Relaxed point defects in CdPbAs4P10 (Pnma)

Each is one defect in a periodic cell, named by the atoms that it adds and removes. Nearby atoms may have rearranged, and its site needn't be the most stable one. Unless it was free, the lattice is the bulk crystal's, which may come from another functional.

One interstitial H atom (As16Cd4HP40Pb4, charge +1), loosely relaxed in r2SCAN:
65
Lattice="0 10.0614 0 0 0 11.3114 13.6183 0 0" pbc="T T T"
Cd 11.045 7.561 0.017
Pb 2.311 7.64 0.922
P 7.81 5.781 1.015
P 7.8 9.316 1.008
P 7.927 2.525 1.191
As 1.915 4.573 1.444
As 1.908 0.496 1.559
P 13.242 0.797 1.811
P 13.252 4.234 1.793
As 9.114 7.553 1.781
As 13.192 7.573 1.8
P 9.134 0.804 1.855
P 9.145 4.234 1.862
P 5.979 5.799 2.382
P 5.966 9.311 2.376
P 6.122 2.531 2.528
P 12.963 2.528 3.162
P 12.827 5.807 3.29
P 12.797 9.307 3.317
P 2.482 4.147 3.648
P 2.366 0.806 3.81
As 2.486 7.68 3.829
P 6.42 0.807 3.874
P 6.435 4.251 3.884
As 6.402 7.56 3.855
As 8.703 0.473 4.107
As 8.72 4.576 4.114
P 1.233 5.814 4.303
P 1.177 2.541 4.459
Pb 9.138 7.561 4.647
P 1.023 9.324 4.663
Cd 9.295 2.519 5.653
H 1.03 5.697 5.675
Cd 4.401 7.543 5.69
P 12.636 0.737 6.679
Pb 4.509 2.501 6.676
P 12.571 4.298 6.728
P 12.467 7.519 6.886
As 4.903 5.483 7.232
As 4.924 9.6 7.233
As 11.274 2.493 7.403
As 7.249 2.508 7.477
P 7.19 5.816 7.462
P 7.208 9.263 7.473
P 11.274 9.263 7.509
P 11.229 5.829 7.577
P 0.827 0.762 8.066
P 0.782 4.272 8.1
P 0.652 7.523 8.225
P 7.503 7.537 8.817
P 7.657 0.76 8.971
P 7.641 4.267 8.964
As 4.503 2.514 9.542
P 4.473 5.837 9.483
P 4.489 9.262 9.484
As 0.363 2.5 9.558
P 0.323 5.824 9.594
P 0.351 9.265 9.556
As 11.656 5.493 9.824
As 11.684 9.589 9.766
P 5.696 7.544 10.15
P 5.816 0.756 10.331
Pb 11.197 2.496 10.271
P 5.802 4.282 10.325
Cd 2.513 2.487 11.241

One interstitial H atom (As16Cd4HP40Pb4, charge -1), loosely relaxed in r2SCAN:
65
Lattice="0 10.0614 0 0 0 11.3114 13.6183 0 0" pbc="T T T"
Cd 11.189 7.579 0.007
P 7.854 5.772 0.977
P 7.853 9.311 0.987
P 8.007 2.505 1.153
Pb 2.393 7.463 1.225
As 1.928 0.411 1.555
As 1.953 4.539 1.575
As 9.171 7.542 1.73
P 13.277 0.794 1.817
P 9.197 4.232 1.83
As 13.203 7.503 1.823
P 9.194 0.784 1.851
P 13.296 4.207 1.862
P 6.018 5.79 2.339
P 6.008 9.295 2.34
P 6.196 2.509 2.466
H 3.617 2.886 3.103
P 13.057 2.497 3.212
P 12.707 5.783 3.328
P 12.778 9.279 3.284
P 2.75 3.894 3.691
P 2.342 0.666 3.831
P 6.46 0.795 3.83
P 6.479 4.233 3.829
As 6.388 7.544 3.845
As 8.741 0.466 4.099
As 8.759 4.557 4.081
As 2.132 7.384 4.059
P 1.289 2.48 4.515
Pb 9.169 7.527 4.593
P 0.945 9.274 4.685
P 0.692 5.738 4.837
Cd 4.228 7.517 5.602
Cd 9.307 2.515 5.677
P 12.528 0.808 6.647
P 12.575 4.35 6.578
Pb 4.399 2.521 6.683
P 12.427 7.633 6.791
As 4.864 5.486 7.177
As 4.86 9.566 7.161
As 7.171 2.498 7.399
As 11.251 2.586 7.444
P 7.146 5.801 7.41
P 7.144 9.251 7.4
P 11.26 5.892 7.476
P 11.229 9.329 7.553
P 0.786 0.821 7.944
P 0.81 4.335 7.906
P 0.659 7.618 8.068
P 7.458 7.532 8.751
P 7.598 0.752 8.891
P 7.597 4.24 8.901
As 0.436 2.588 9.427
P 4.448 5.815 9.431
P 0.401 5.893 9.418
P 4.441 9.247 9.417
As 4.443 2.501 9.545
P 0.397 9.325 9.454
As 11.745 5.559 9.72
As 11.739 9.656 9.793
P 5.657 7.535 10.093
P 5.774 0.733 10.267
Pb 11.357 2.576 10.314
P 5.778 4.266 10.28
Cd 2.443 2.507 11.301

One interstitial H atom (As16Cd4HP40Pb4, atomic moments summing to 0.4 μB), loosely relaxed in r2SCAN:
65
Lattice="0 10.0614 0 0 0 11.3114 13.6183 0 0" pbc="T T T"
Cd 11.074 7.57 0.006
Pb 2.27 7.63 0.893
P 7.826 5.77 1.02
P 7.811 9.303 1.014
P 7.94 2.514 1.195
As 1.903 4.594 1.443
As 1.908 0.503 1.574
P 13.238 0.801 1.817
P 13.237 4.229 1.764
As 9.142 7.542 1.778
As 13.172 7.576 1.79
P 9.147 0.79 1.86
P 9.16 4.224 1.87
P 5.997 5.798 2.385
P 5.978 9.301 2.384
P 6.131 2.526 2.528
P 12.943 2.539 3.158
P 12.775 5.794 3.253
P 12.79 9.31 3.319
P 2.466 4.165 3.66
P 2.339 0.823 3.839
As 2.496 7.686 3.815
P 6.428 0.803 3.876
P 6.444 4.246 3.884
As 6.42 7.553 3.872
As 8.713 0.472 4.114
As 8.731 4.567 4.122
P 1.201 5.831 4.308
P 1.148 2.562 4.477
Pb 9.168 7.56 4.64
P 1.017 9.319 4.678
Cd 9.315 2.513 5.672
H 1.082 5.718 5.742
Cd 4.377 7.53 5.676
P 12.644 0.742 6.661
Pb 4.489 2.497 6.701
P 12.601 4.323 6.707
P 12.463 7.521 6.874
As 4.9 5.48 7.232
As 4.912 9.584 7.235
As 11.292 2.502 7.402
As 7.237 2.503 7.475
P 7.188 5.807 7.475
P 7.197 9.255 7.479
P 11.271 9.281 7.49
P 11.233 5.828 7.572
P 0.796 4.296 8.045
P 0.827 0.768 8.056
P 0.649 7.527 8.185
P 7.491 7.531 8.826
P 7.645 0.755 8.975
P 7.629 4.254 8.974
P 4.464 5.826 9.483
P 4.477 9.256 9.489
As 0.372 2.507 9.553
As 4.482 2.505 9.561
P 0.357 5.828 9.572
P 0.357 9.272 9.55
As 11.693 5.497 9.818
As 11.689 9.598 9.758
P 5.683 7.535 10.156
P 5.808 0.748 10.336
Pb 11.231 2.492 10.274
P 5.791 4.273 10.333
Cd 2.471 2.494 11.25
